Relaxed structures from a DFT study of an adatom of Al on free-standing monolayer h-BN

They can include metastable forms and reference structures, such as a clean host or a free molecule. Learned potentials proposed many of the starting structures, and made any amorphous part.

A slab (AlB81N81, charge +2, net moment 1 μB), relaxed in r2SCAN+rVV10:
163
Lattice="22.4948 0 0 -11.2474 19.4811 0 0 0 16" pbc="T T F"
B 2.512 0.001 6.889
B 5.004 0.002 6.882
B 7.5 0.001 6.885
B 9.998 0 6.889
B 12.496 0.001 6.883
B 14.992 0.002 6.874
B 17.484 0.001 6.877
N 2.5 1.444 6.92
N 5 1.444 6.893
N 7.499 1.444 6.894
N 9.998 1.443 6.899
N 12.497 1.444 6.893
N 14.996 1.444 6.886
N 17.496 1.444 6.908
B -1.25 2.189 6.893
B 1.272 2.177 6.943
B 3.759 2.169 6.906
B 6.253 2.167 6.897
B 8.749 2.165 6.902
B 11.247 2.165 6.902
B 13.743 2.167 6.894
B 16.237 2.169 6.897
B 18.724 2.177 6.933
N -1.249 3.611 6.878
N 1.251 3.608 6.919
N 3.751 3.609 6.909
N 6.25 3.608 6.905
N 8.749 3.608 6.911
N 11.247 3.608 6.912
N 13.746 3.609 6.905
N 16.245 3.609 6.904
N 18.745 3.608 6.913
B -2.506 4.339 6.886
B 0.007 4.339 6.889
B 2.509 4.335 6.906
B 5.004 4.332 6.906
B 7.501 4.33 6.911
B 9.998 4.33 6.916
B 12.495 4.33 6.913
B 14.991 4.332 6.905
B 17.487 4.335 6.902
N -2.5 5.772 6.879
N 0.001 5.772 6.879
N 2.501 5.773 6.894
N 5 5.773 6.905
N 7.499 5.773 6.917
N 9.998 5.772 6.923
N 12.497 5.773 6.919
N 14.995 5.773 6.908
N 17.495 5.773 6.894
B -3.753 6.498 6.885
B -1.25 6.498 6.873
B 1.254 6.498 6.884
B 3.753 6.496 6.898
B 6.251 6.495 6.911
B 8.749 6.494 6.921
B 11.247 6.494 6.923
B 13.745 6.495 6.915
B 16.243 6.496 6.901
N -3.75 7.937 6.884
N -1.249 7.936 6.873
N 1.251 7.937 6.881
N 3.75 7.937 6.896
N 6.249 7.937 6.911
N 8.748 7.937 6.921
N 11.247 7.937 6.923
N 13.746 7.937 6.916
N 16.246 7.937 6.901
B -5 8.66 6.892
B -2.5 8.659 6.877
B 0.001 8.659 6.876
B 2.501 8.66 6.887
B 5 8.659 6.902
B 7.499 8.658 6.914
B 9.998 8.658 6.92
B 12.497 8.658 6.918
B 14.996 8.659 6.907
N -4.999 10.101 6.89
N -2.499 10.101 6.879
N 0 10.101 6.877
N 2.5 10.101 6.886
N 4.999 10.101 6.898
N 7.499 10.101 6.908
N 9.998 10.1 6.914
N 12.497 10.101 6.912
N 14.997 10.101 6.903
B -6.249 10.823 6.893
B -3.749 10.823 6.882
B -1.249 10.823 6.877
B 1.25 10.823 6.88
B 3.75 10.823 6.888
B 6.249 10.822 6.898
B 8.748 10.82 6.907
B 11.248 10.82 6.909
B 13.747 10.822 6.903
N -6.248 12.266 6.886
N -3.749 12.266 6.879
N -1.249 12.266 6.876
N 1.25 12.266 6.877
N 3.75 12.266 6.882
N 6.249 12.265 6.889
N 8.748 12.264 6.899
N 11.248 12.264 6.901
N 13.747 12.265 6.894
B -7.498 12.986 6.885
B -4.999 12.987 6.879
B -2.499 12.988 6.876
B 0 12.987 6.875
B 2.5 12.987 6.876
B 4.999 12.986 6.88
B 7.498 12.983 6.889
B 9.998 12.981 6.899
B 12.498 12.983 6.894
N -7.498 14.43 6.877
N -4.999 14.431 6.873
N -2.499 14.431 6.874
N 0 14.431 6.873
N 2.5 14.431 6.87
N 5 14.43 6.87
N 7.499 14.429 6.883
N 9.998 14.428 6.901
N 12.497 14.429 6.89
B -8.746 15.147 6.88
B 6.247 15.147 6.872
B 8.747 15.141 6.895
B 11.248 15.141 6.899
B -6.248 15.151 6.871
B -3.749 15.152 6.872
B -1.249 15.152 6.874
B 1.25 15.152 6.87
B 3.749 15.151 6.865
N -8.748 16.594 6.876
N -6.249 16.596 6.868
N -3.749 16.595 6.872
N -1.249 16.595 6.876
N 1.25 16.595 6.871
N 3.75 16.596 6.86
N 6.25 16.594 6.866
N 8.749 16.594 6.908
N 11.247 16.594 6.913
B -9.992 17.305 6.887
B -7.495 17.315 6.87
B -4.997 17.317 6.871
B -2.499 17.317 6.877
B 0 17.317 6.876
B 2.498 17.317 6.866
B 4.996 17.315 6.86
B 7.493 17.306 6.877
B 9.998 17.292 6.934
N -9.995 18.758 6.88
N -7.498 18.761 6.878
N -4.998 18.76 6.878
N -2.499 18.76 6.883
N 0 18.76 6.883
N 2.499 18.76 6.873
N 4.999 18.761 6.866
N 7.496 18.758 6.869
B -11.226 19.469 6.894
B 8.727 19.469 6.888
N -0.005 1.44 6.987
N 20.001 1.44 6.979
N 9.998 18.766 6.98
Al 21.244 0.722 9.14

A slab (AlB81N81, charge +1), relaxed in r2SCAN+rVV10:
163
Lattice="22.4948 0 0 -11.2474 19.4811 0 0 0 16" pbc="T T F"
B 0 0.028 6.929
B 5.011 0.006 6.946
B 7.504 0.003 6.92
B 10 0.002 6.907
B 12.496 0.002 6.906
B 14.991 0.003 6.918
B 17.484 0.006 6.943
N 0 1.446 6.917
N 5.001 1.444 6.947
N 7.5 1.444 6.922
N 9.998 1.444 6.908
N 12.497 1.444 6.907
N 14.995 1.444 6.92
N 17.494 1.444 6.943
B -1.258 2.177 6.93
B 1.258 2.177 6.931
B 3.76 2.172 6.946
B 6.256 2.169 6.93
B 8.752 2.167 6.913
B 11.248 2.166 6.906
B 13.744 2.167 6.912
B 16.239 2.169 6.927
B 18.735 2.172 6.943
N -1.251 3.607 6.919
N 1.251 3.607 6.92
N 3.751 3.608 6.929
N 6.25 3.608 6.922
N 8.749 3.608 6.911
N 11.248 3.608 6.906
N 13.746 3.608 6.91
N 16.245 3.608 6.92
N 18.744 3.608 6.926
B -2.504 4.334 6.917
B 0 4.334 6.911
B 2.505 4.334 6.919
B 5.005 4.333 6.92
B 7.502 4.331 6.914
B 9.999 4.33 6.907
B 12.496 4.33 6.906
B 14.993 4.331 6.912
B 17.491 4.333 6.918
N -2.5 5.771 6.907
N 0 5.77 6.902
N 2.501 5.771 6.908
N 5 5.772 6.911
N 7.499 5.772 6.909
N 9.998 5.772 6.907
N 12.497 5.772 6.906
N 14.996 5.772 6.907
N 17.495 5.772 6.909
B -3.752 6.496 6.904
B -1.251 6.496 6.9
B 1.251 6.496 6.901
B 3.752 6.496 6.906
B 6.251 6.494 6.908
B 8.75 6.493 6.908
B 11.248 6.492 6.907
B 13.746 6.493 6.906
B 16.244 6.494 6.906
N -3.75 7.936 6.898
N -1.25 7.936 6.893
N 1.25 7.936 6.894
N 3.75 7.936 6.899
N 6.25 7.936 6.905
N 8.749 7.936 6.909
N 11.248 7.936 6.912
N 13.747 7.936 6.908
N 16.246 7.936 6.903
B -5 8.658 6.9
B -2.5 8.659 6.893
B 0 8.659 6.89
B 2.5 8.659 6.894
B 5 8.658 6.9
B 7.499 8.656 6.908
B 9.998 8.654 6.914
B 12.497 8.654 6.914
B 14.996 8.656 6.907
N -5 10.101 6.899
N -2.5 10.101 6.89
N 0 10.101 6.887
N 2.5 10.101 6.89
N 5 10.101 6.899
N 7.499 10.1 6.911
N 9.998 10.1 6.923
N 12.497 10.1 6.922
N 14.996 10.1 6.91
B -6.248 10.819 6.906
B -3.749 10.822 6.894
B -1.25 10.823 6.887
B 1.25 10.823 6.887
B 3.749 10.822 6.893
B 6.249 10.82 6.905
B 8.748 10.816 6.92
B 11.248 10.814 6.93
B 13.747 10.816 6.92
N -6.25 12.265 6.908
N -3.75 12.266 6.894
N -1.25 12.266 6.887
N 1.25 12.266 6.886
N 3.75 12.266 6.893
N 6.25 12.265 6.908
N 8.749 12.264 6.928
N 11.248 12.264 6.946
N 13.746 12.264 6.929
B -7.496 12.98 6.92
B -4.997 12.985 6.901
B -2.499 12.987 6.891
B 0 12.987 6.887
B 2.499 12.987 6.889
B 4.998 12.985 6.9
B 7.496 12.98 6.919
B 9.997 12.974 6.945
B 12.498 12.974 6.946
N -7.499 14.43 6.921
N -5 14.431 6.903
N -2.5 14.431 6.894
N 0 14.431 6.89
N 2.5 14.431 6.892
N 5.001 14.431 6.901
N 7.5 14.43 6.919
B -8.741 15.139 6.932
B -6.244 15.149 6.912
B 6.244 15.149 6.91
B 8.742 15.139 6.931
B -3.746 15.152 6.901
B -1.249 15.152 6.893
B 1.249 15.152 6.892
B 3.747 15.152 6.899
N -8.745 16.593 6.919
N -6.248 16.596 6.921
N -3.749 16.596 6.908
N -1.25 16.596 6.898
N 1.25 16.596 6.897
N 3.749 16.596 6.906
N 6.249 16.596 6.919
N 8.745 16.593 6.917
B -9.973 17.303 6.931
B -7.484 17.317 6.932
B -4.991 17.318 6.92
B -2.496 17.318 6.905
B 0 17.318 6.899
B 2.497 17.318 6.904
B 4.992 17.318 6.917
B 7.484 17.317 6.93
B 9.974 17.303 6.929
N -4.998 18.761 6.929
N -2.499 18.761 6.91
N 0 18.76 6.903
N 2.499 18.761 6.909
N 4.998 18.761 6.926
B 2.523 0.014 6.988
B 19.972 0.014 6.985
N 2.501 1.443 6.963
N 19.994 1.443 6.961
N 9.999 14.43 6.963
N 12.496 14.43 6.963
B 11.248 15.125 6.987
N 11.247 16.603 7.026
N -10.004 18.756 7.027
N -7.498 18.761 6.964
N 7.498 18.761 6.961
N 10.004 18.756 7.025
Al 11.244 18.038 9.114

A slab (AlB81N81, charge +1), relaxed in r2SCAN+rVV10:
163
Lattice="22.4948 0 0 -11.2474 19.4811 0 0 0 16" pbc="T T F"
B 5.008 0.004 6.842
B 7.502 0.002 6.815
B 9.998 0.002 6.806
B 12.494 0.002 6.814
B 14.988 0.003 6.84
N 5.001 1.444 6.835
N 7.499 1.444 6.811
N 9.998 1.444 6.802
N 12.496 1.444 6.81
N 14.995 1.444 6.835
B 3.76 2.171 6.846
B 6.254 2.168 6.818
B 8.75 2.166 6.802
B 11.246 2.166 6.802
B 13.741 2.168 6.817
B 16.236 2.171 6.846
N 3.751 3.609 6.834
N 6.25 3.608 6.81
N 8.749 3.608 6.798
N 11.247 3.608 6.797
N 13.746 3.608 6.81
N 16.244 3.609 6.834
B 2.507 4.335 6.839
B 5.005 4.333 6.817
B 7.501 4.331 6.801
B 9.998 4.33 6.795
B 12.494 4.331 6.801
B 14.991 4.332 6.817
B 17.489 4.335 6.84
N -2.5 5.77 6.841
N 0.001 5.77 6.84
N 2.501 5.772 6.825
N 5 5.773 6.809
N 7.499 5.772 6.797
N 9.998 5.772 6.792
N 12.497 5.772 6.797
N 14.995 5.772 6.809
N 17.495 5.772 6.826
B -3.752 6.496 6.827
B -1.25 6.496 6.833
B 1.252 6.496 6.826
B 3.753 6.496 6.813
B 6.251 6.494 6.801
B 8.749 6.493 6.794
B 11.247 6.493 6.794
B 13.744 6.494 6.801
B 16.243 6.496 6.813
N -3.75 7.936 6.815
N -1.25 7.935 6.818
N 1.25 7.936 6.814
N 3.75 7.937 6.806
N 6.249 7.936 6.799
N 8.748 7.936 6.796
N 11.247 7.936 6.796
N 13.746 7.936 6.8
N 16.246 7.936 6.808
B -5 8.659 6.809
B -2.5 8.659 6.813
B 0.001 8.659 6.812
B 2.501 8.659 6.808
B 5 8.658 6.803
B 7.499 8.656 6.8
B 9.998 8.655 6.799
B 12.497 8.656 6.8
B 14.995 8.657 6.804
N -4.999 10.101 6.807
N -2.5 10.101 6.806
N 0 10.101 6.805
N 2.5 10.101 6.805
N 5 10.101 6.806
N 7.499 10.1 6.807
N 9.998 10.1 6.808
N 12.497 10.1 6.808
N 14.996 10.101 6.807
B -6.249 10.821 6.809
B -3.749 10.823 6.806
B -1.25 10.823 6.804
B 1.25 10.823 6.805
B 3.749 10.821 6.807
B 6.249 10.819 6.811
B 8.748 10.816 6.814
B 11.248 10.816 6.815
B 13.747 10.819 6.813
N -6.25 12.266 6.816
N -3.75 12.266 6.807
N -1.25 12.266 6.803
N 1.251 12.266 6.805
N 3.75 12.266 6.814
N 6.249 12.265 6.824
N 8.748 12.264 6.831
N 11.247 12.264 6.832
N 13.746 12.265 6.826
B -7.497 12.984 6.827
B -4.998 12.987 6.814
B -2.499 12.987 6.805
B 0 12.987 6.805
B 2.499 12.987 6.812
B 4.998 12.984 6.825
B 7.497 12.978 6.837
B 9.998 12.975 6.842
B 12.499 12.978 6.838
N -7.5 14.431 6.842
N -5 14.431 6.82
N -2.5 14.431 6.807
N 0.001 14.431 6.807
N 2.501 14.431 6.818
N 5.001 14.431 6.839
B -6.246 15.151 6.835
B -3.748 15.152 6.815
B -1.25 15.152 6.807
B 1.249 15.152 6.813
B 3.747 15.151 6.833
N -6.25 16.596 6.843
N -3.75 16.596 6.817
N -1.25 16.596 6.808
N 1.251 16.596 6.816
N 3.751 16.596 6.841
B -4.995 17.318 6.829
B -2.498 17.317 6.811
B -0.001 17.317 6.81
B 2.496 17.318 6.827
N -4.998 18.761 6.828
N -2.499 18.76 6.809
N 0 18.76 6.809
N 2.499 18.761 6.827
B 0.033 0.02 6.918
B 2.518 0.008 6.881
B 17.478 0.007 6.881
B 19.962 0.02 6.922
N 0.002 1.444 6.914
N 2.502 1.445 6.871
N 17.493 1.444 6.872
N 19.993 1.443 6.917
B -1.25 2.178 6.902
B 1.265 2.177 6.879
B 18.73 2.177 6.881
N -1.25 3.606 6.879
N 1.252 3.608 6.862
N 18.744 3.608 6.862
B -2.503 4.335 6.86
B 0.004 4.335 6.86
N 7.499 14.428 6.859
N 9.998 14.427 6.868
N 12.497 14.428 6.862
B -8.744 15.145 6.861
B 6.245 15.146 6.858
B 8.745 15.132 6.876
B 11.25 15.132 6.878
N -8.75 16.596 6.88
N 6.25 16.596 6.878
N 8.749 16.593 6.912
N 11.247 16.593 6.915
B -9.985 17.309 6.903
B -7.491 17.317 6.862
B 4.991 17.317 6.861
B 7.486 17.31 6.902
B 9.997 17.278 6.915
N -9.996 18.761 6.917
N -7.497 18.761 6.864
N 4.997 18.761 6.863
N 7.497 18.761 6.917
N 9.998 18.759 7.08
Al 10.026 18.727 9.208

A slab (AlB81N81, net moment 1 μB), relaxed in r2SCAN+rVV10:
163
Lattice="22.4948 0 0 -11.2474 19.4811 0 0 0 16" pbc="T T F"
B 2.503 0.002 6.626
B 5 0.001 6.618
B 7.499 0 6.616
B 9.998 0 6.616
B 12.497 0 6.618
B 14.996 0 6.624
B 17.494 0 6.636
N 0.001 1.447 6.595
N 2.5 1.444 6.612
N 5 1.443 6.615
N 7.499 1.443 6.615
N 9.998 1.443 6.616
N 12.498 1.443 6.619
N 14.997 1.443 6.626
N 17.496 1.443 6.638
N 19.996 1.443 6.642
B -1.247 2.167 6.618
B 1.252 2.167 6.599
B 3.75 2.165 6.611
B 6.249 2.165 6.613
B 8.749 2.165 6.615
B 11.248 2.165 6.617
B 13.747 2.165 6.622
B 16.246 2.165 6.63
B 18.744 2.166 6.635
N -1.249 3.608 6.609
N 1.251 3.609 6.595
N 3.75 3.608 6.604
N 6.249 3.608 6.61
N 8.749 3.608 6.613
N 11.248 3.608 6.617
N 13.747 3.607 6.621
N 16.247 3.607 6.626
N 18.746 3.607 6.625
B -2.499 4.33 6.617
B 0.001 4.33 6.602
B 2.501 4.33 6.601
B 5 4.329 6.607
B 7.499 4.329 6.611
B 9.998 4.329 6.614
B 12.497 4.329 6.618
B 14.996 4.329 6.622
B 17.496 4.329 6.624
N -2.499 5.772 6.614
N 0 5.772 6.603
N 2.5 5.773 6.602
N 4.999 5.772 6.605
N 7.499 5.772 6.609
N 9.998 5.772 6.613
N 12.497 5.772 6.617
N 14.997 5.772 6.62
N 17.496 5.772 6.62
B -3.749 6.494 6.616
B -1.249 6.494 6.609
B 1.25 6.494 6.603
B 3.75 6.494 6.604
B 6.249 6.494 6.607
B 8.748 6.494 6.611
B 11.248 6.494 6.615
B 13.747 6.494 6.618
B 16.246 6.494 6.619
N -3.749 7.937 6.614
N -1.25 7.937 6.609
N 1.25 7.937 6.605
N 3.749 7.937 6.604
N 6.249 7.937 6.606
N 8.748 7.937 6.61
N 11.248 7.936 6.614
N 13.747 7.936 6.616
N 16.247 7.936 6.617
B -4.999 8.658 6.616
B -2.499 8.658 6.612
B 0 8.658 6.607
B 2.5 8.658 6.605
B 4.999 8.658 6.605
B 7.499 8.658 6.607
B 9.998 8.658 6.612
B 12.497 8.658 6.615
B 14.997 8.658 6.617
N -4.999 10.101 6.615
N -2.499 10.101 6.612
N 0 10.101 6.608
N 2.5 10.101 6.605
N 4.999 10.101 6.605
N 7.498 10.101 6.606
N 9.998 10.101 6.611
N 12.497 10.101 6.615
N 14.997 10.101 6.617
B -6.248 10.823 6.616
B -3.749 10.823 6.614
B -1.249 10.823 6.611
B 1.25 10.823 6.607
B 3.749 10.823 6.605
B 6.249 10.822 6.604
B 8.748 10.822 6.607
B 11.248 10.822 6.614
B 13.747 10.822 6.617
N -6.248 12.266 6.617
N -3.749 12.266 6.614
N -1.25 12.266 6.611
N 1.25 12.266 6.608
N 3.749 12.266 6.605
N 6.248 12.265 6.602
N 8.748 12.265 6.605
N 11.248 12.265 6.616
N 13.747 12.265 6.618
B -7.498 12.987 6.619
B -4.999 12.987 6.617
B -2.499 12.987 6.613
B 0 12.987 6.61
B 2.5 12.987 6.607
B 4.999 12.987 6.603
B 7.498 12.986 6.601
B 9.998 12.986 6.612
B 12.497 12.986 6.62
N -7.498 14.43 6.621
N -4.999 14.43 6.617
N -2.499 14.43 6.614
N 0 14.43 6.612
N 2.5 14.43 6.609
N 4.999 14.43 6.604
N 7.498 14.429 6.595
N 9.998 14.43 6.613
N 12.497 14.43 6.624
B 8.747 15.149 6.6
B 11.247 15.148 6.627
B -8.748 15.151 6.625
B -6.248 15.152 6.62
B -3.749 15.152 6.616
B -1.249 15.152 6.614
B 1.25 15.152 6.612
B 3.749 15.151 6.609
B 6.249 15.151 6.602
N -8.748 16.595 6.628
N -6.248 16.595 6.621
N -3.749 16.595 6.617
N -1.249 16.595 6.615
N 1.25 16.595 6.614
N 3.749 16.595 6.614
N 6.248 16.595 6.61
N 8.745 16.592 6.596
N 11.248 16.594 6.644
B -9.995 17.315 6.639
B -7.497 17.317 6.624
B -4.998 17.317 6.618
B -2.499 17.317 6.616
B 0 17.316 6.615
B 2.5 17.316 6.616
B 4.999 17.316 6.617
B 7.497 17.313 6.619
N -9.996 18.76 6.641
N -7.497 18.76 6.622
N -4.998 18.76 6.617
N -2.499 18.76 6.616
N 0 18.76 6.616
N 2.5 18.76 6.619
N 4.999 18.759 6.625
N 7.499 18.759 6.643
B 0.009 0.011 6.67
B 19.988 0.005 6.661
B 9.993 17.304 6.671
N 9.999 18.759 6.723
Al 10.281 18.598 9.405

A slab (AlB81N81, charge +1), relaxed in HSE06:
163
Lattice="22.4557 0 0 -11.2278 19.4472 0 0 0 16" pbc="T T F"
B 0 0.026 6.9
B 5.002 0.005 6.921
B 7.491 0.003 6.918
B 9.982 0.002 6.921
B 12.474 0.002 6.919
B 14.965 0.003 6.914
B 17.454 0.005 6.915
B 19.938 0.013 6.948
N 0 1.443 6.884
N 2.496 1.44 6.929
N 4.992 1.441 6.926
N 7.486 1.441 6.926
N 9.981 1.441 6.928
N 12.475 1.441 6.926
N 14.969 1.441 6.921
N 17.464 1.441 6.92
N 19.959 1.44 6.925
B -1.255 2.172 6.897
B 1.255 2.172 6.899
B 3.753 2.168 6.922
B 6.245 2.165 6.926
B 8.736 2.163 6.929
B 11.228 2.162 6.93
B 13.719 2.163 6.925
B 16.211 2.165 6.92
B 18.703 2.168 6.916
N -1.249 3.601 6.893
N 1.249 3.601 6.896
N 3.744 3.601 6.915
N 6.239 3.602 6.927
N 8.734 3.602 6.933
N 11.228 3.602 6.935
N 13.722 3.602 6.93
N 16.216 3.602 6.922
N 18.711 3.601 6.91
B -2.5 4.327 6.902
B 0 4.327 6.892
B 2.5 4.327 6.906
B 4.996 4.325 6.92
B 7.489 4.323 6.931
B 9.982 4.322 6.935
B 12.474 4.322 6.933
B 14.967 4.323 6.926
B 17.46 4.325 6.915
N -2.496 5.761 6.905
N 0 5.761 6.898
N 2.496 5.761 6.907
N 4.991 5.762 6.92
N 7.486 5.762 6.931
N 9.981 5.762 6.936
N 12.475 5.762 6.935
N 14.97 5.762 6.927
N 17.464 5.762 6.916
B -3.745 6.484 6.911
B -1.249 6.485 6.902
B 1.249 6.485 6.904
B 3.745 6.484 6.914
B 6.24 6.483 6.924
B 8.734 6.482 6.933
B 11.228 6.481 6.935
B 13.721 6.482 6.93
B 16.215 6.483 6.921
N -3.743 7.922 6.912
N -1.248 7.922 6.907
N 1.248 7.922 6.908
N 3.743 7.922 6.914
N 6.238 7.922 6.922
N 8.733 7.922 6.93
N 11.228 7.922 6.933
N 13.722 7.922 6.928
N 16.217 7.922 6.92
B -4.991 8.643 6.915
B -2.496 8.644 6.91
B 0 8.644 6.908
B 2.496 8.644 6.911
B 4.991 8.643 6.917
B 7.486 8.641 6.924
B 9.981 8.639 6.93
B 12.475 8.639 6.929
B 14.97 8.641 6.922
N -4.991 10.083 6.913
N -2.496 10.083 6.911
N 0 10.083 6.911
N 2.496 10.083 6.911
N 4.991 10.083 6.913
N 7.486 10.083 6.918
N 9.981 10.082 6.926
N 12.475 10.082 6.926
N 14.97 10.083 6.918
B -6.237 10.801 6.912
B -3.743 10.803 6.91
B -1.248 10.804 6.91
B 1.248 10.804 6.91
B 3.743 10.803 6.91
B 6.237 10.801 6.912
B 8.732 10.798 6.919
B 11.228 10.796 6.925
B 13.723 10.798 6.919
N -6.239 12.244 6.906
N -3.744 12.245 6.907
N -1.248 12.245 6.91
N 1.248 12.245 6.909
N 3.744 12.245 6.906
N 6.239 12.244 6.905
N 8.734 12.243 6.912
N 11.228 12.243 6.925
N 13.722 12.243 6.913
B -7.483 12.958 6.905
B -4.989 12.963 6.903
B -2.494 12.964 6.907
B 0 12.965 6.909
B 2.495 12.964 6.906
B 4.989 12.963 6.901
B 7.483 12.958 6.903
B 9.979 12.952 6.92
B 12.476 12.952 6.92
N -7.486 14.404 6.895
N -4.992 14.406 6.897
N -2.496 14.406 6.906
N 0 14.406 6.909
N 2.496 14.406 6.904
N 4.992 14.406 6.895
N 7.486 14.405 6.893
N 9.981 14.405 6.927
N 12.474 14.405 6.928
B -8.727 15.113 6.899
B -6.233 15.123 6.893
B -3.74 15.125 6.902
B -1.247 15.126 6.908
B 1.247 15.126 6.907
B 3.74 15.125 6.9
B 6.233 15.123 6.89
B 8.727 15.113 6.896
N -8.731 16.565 6.885
N -6.238 16.567 6.895
N -3.743 16.567 6.905
N -1.248 16.567 6.911
N 1.248 16.567 6.909
N 3.743 16.567 6.902
N 6.238 16.567 6.891
N 8.731 16.565 6.882
B -9.958 17.273 6.901
B -7.472 17.287 6.899
B -4.983 17.288 6.904
B -2.492 17.288 6.911
B 0 17.288 6.913
B 2.492 17.288 6.908
B 4.983 17.288 6.9
B 7.472 17.287 6.895
B 9.958 17.273 6.899
N -7.485 18.728 6.929
N -4.989 18.728 6.913
N -2.495 18.728 6.917
N 0 18.728 6.918
N 2.495 18.728 6.914
N 4.989 18.728 6.908
N 7.485 18.728 6.923
B 2.518 0.013 6.952
B 11.228 15.099 6.951
N 11.228 16.573 6.998
N -9.987 18.723 6.998
N 9.986 18.723 6.997
Al 11.225 18.006 9.118

A slab (AlB81N81, charge +1), relaxed in HSE06:
163
Lattice="22.4557 0 0 -11.2278 19.4472 0 0 0 16" pbc="T T F"
B 9.974 0.006 6.84
B 12.466 0.006 6.842
N 9.973 1.445 6.825
N 12.468 1.445 6.828
B 8.728 2.167 6.832
B 11.22 2.166 6.816
B 13.712 2.167 6.838
N 8.726 3.606 6.819
N 11.22 3.606 6.804
N 13.715 3.606 6.826
B 7.481 4.327 6.833
B 9.974 4.326 6.805
B 12.467 4.326 6.809
B 14.96 4.328 6.842
N 7.479 5.766 6.826
N 9.973 5.766 6.803
N 12.468 5.766 6.807
N 14.962 5.766 6.834
B 6.233 6.487 6.842
B 8.727 6.486 6.815
B 11.22 6.485 6.807
B 13.714 6.486 6.822
N 6.231 7.927 6.844
N 8.726 7.927 6.826
N 11.22 7.926 6.821
N 13.715 7.927 6.831
B 7.479 8.645 6.842
B 9.973 8.644 6.834
B 12.468 8.644 6.837
B 14.962 8.645 6.848
N -0.007 18.732 6.842
B 4.994 0.01 6.937
B 7.483 0.007 6.874
B 14.958 0.007 6.878
B 17.447 0.01 6.939
N 4.985 1.446 6.925
N 7.479 1.446 6.861
N 14.962 1.446 6.868
N 17.456 1.446 6.93
B 3.746 2.172 6.938
B 6.237 2.169 6.881
B 16.204 2.169 6.888
B 18.695 2.172 6.943
N -1.256 3.605 6.934
N 1.242 3.605 6.931
N 3.737 3.605 6.91
N 6.232 3.606 6.862
N 16.209 3.606 6.871
N 18.704 3.606 6.916
B -0.007 4.331 6.921
B 2.493 4.331 6.912
B 4.988 4.329 6.877
B 17.453 4.329 6.885
B 19.948 4.331 6.917
N -2.503 5.766 6.898
N -0.007 5.765 6.903
N 2.489 5.766 6.893
N 4.984 5.766 6.863
N 17.457 5.766 6.871
B -1.256 6.489 6.895
B 1.241 6.489 6.892
B 3.738 6.488 6.874
B 16.208 6.487 6.851
B 18.703 6.488 6.88
N -3.751 7.927 6.872
N -1.255 7.926 6.883
N 1.241 7.926 6.881
N 3.736 7.927 6.867
N 16.21 7.927 6.851
B -2.503 8.648 6.875
B -0.007 8.648 6.879
B 2.489 8.648 6.873
B 4.984 8.647 6.858
B 17.457 8.647 6.863
N -4.998 10.088 6.869
N -2.503 10.088 6.872
N -0.007 10.087 6.873
N 2.488 10.088 6.87
N 4.984 10.088 6.864
N 7.479 10.087 6.86
N 9.973 10.087 6.863
N 12.468 10.087 6.865
N 14.962 10.087 6.866
B -3.75 10.807 6.872
B -1.255 10.808 6.871
B 1.24 10.808 6.87
B 3.735 10.807 6.87
B 6.23 10.805 6.87
B 8.725 10.802 6.875
B 11.22 10.8 6.883
B 13.716 10.802 6.879
B 16.211 10.805 6.875
N -6.246 12.248 6.891
N -3.751 12.249 6.876
N -1.255 12.249 6.869
N 1.241 12.249 6.869
N 3.736 12.249 6.875
N 6.232 12.248 6.887
N 8.726 12.247 6.906
N 11.22 12.247 6.925
N 13.715 12.247 6.911
B -4.996 12.967 6.888
B -2.502 12.969 6.872
B -0.007 12.969 6.867
B 2.487 12.969 6.872
B 4.982 12.967 6.885
B 7.476 12.962 6.906
B 9.972 12.956 6.936
B 12.469 12.956 6.939
B 14.965 12.962 6.911
N -7.494 14.409 6.93
N -4.999 14.41 6.896
N -2.503 14.41 6.873
N -0.007 14.41 6.865
N 2.489 14.41 6.873
N 4.984 14.41 6.894
N 7.479 14.409 6.924
B -6.241 15.127 6.916
B -3.748 15.13 6.885
B -1.254 15.13 6.865
B 1.239 15.13 6.866
B 3.733 15.13 6.884
B 6.226 15.127 6.912
N -6.245 16.572 6.928
N -3.75 16.572 6.887
N -1.255 16.571 6.86
N 1.24 16.571 6.861
N 3.735 16.572 6.887
N 6.23 16.572 6.925
B -4.991 17.292 6.908
B -2.5 17.292 6.868
B -0.008 17.292 6.853
B 2.485 17.292 6.869
B 4.976 17.292 6.908
N -4.997 18.733 6.907
N -2.502 18.732 6.858
N 2.487 18.732 6.861
N 4.982 18.733 6.909
B -0.007 0.03 6.981
B 2.511 0.017 7.017
B 19.93 0.017 7.018
N -0.007 1.447 6.958
N 2.489 1.444 6.981
N 19.952 1.444 6.984
B 1.248 2.176 6.955
B 21.193 2.176 6.957
N 9.974 14.408 6.979
N 12.467 14.408 6.982
B 8.719 15.117 6.95
B 11.221 15.103 7.016
B 13.722 15.117 6.955
N -8.738 16.569 6.958
N 8.723 16.569 6.953
B -9.965 17.278 6.982
B -7.479 17.292 6.954
B 7.464 17.291 6.951
B 9.951 17.277 6.979
N -7.492 18.733 6.981
N 7.477 18.733 6.981
N 11.22 16.577 7.08
N -9.993 18.728 7.08
N 9.979 18.727 7.081
Al 11.213 18.009 9.197
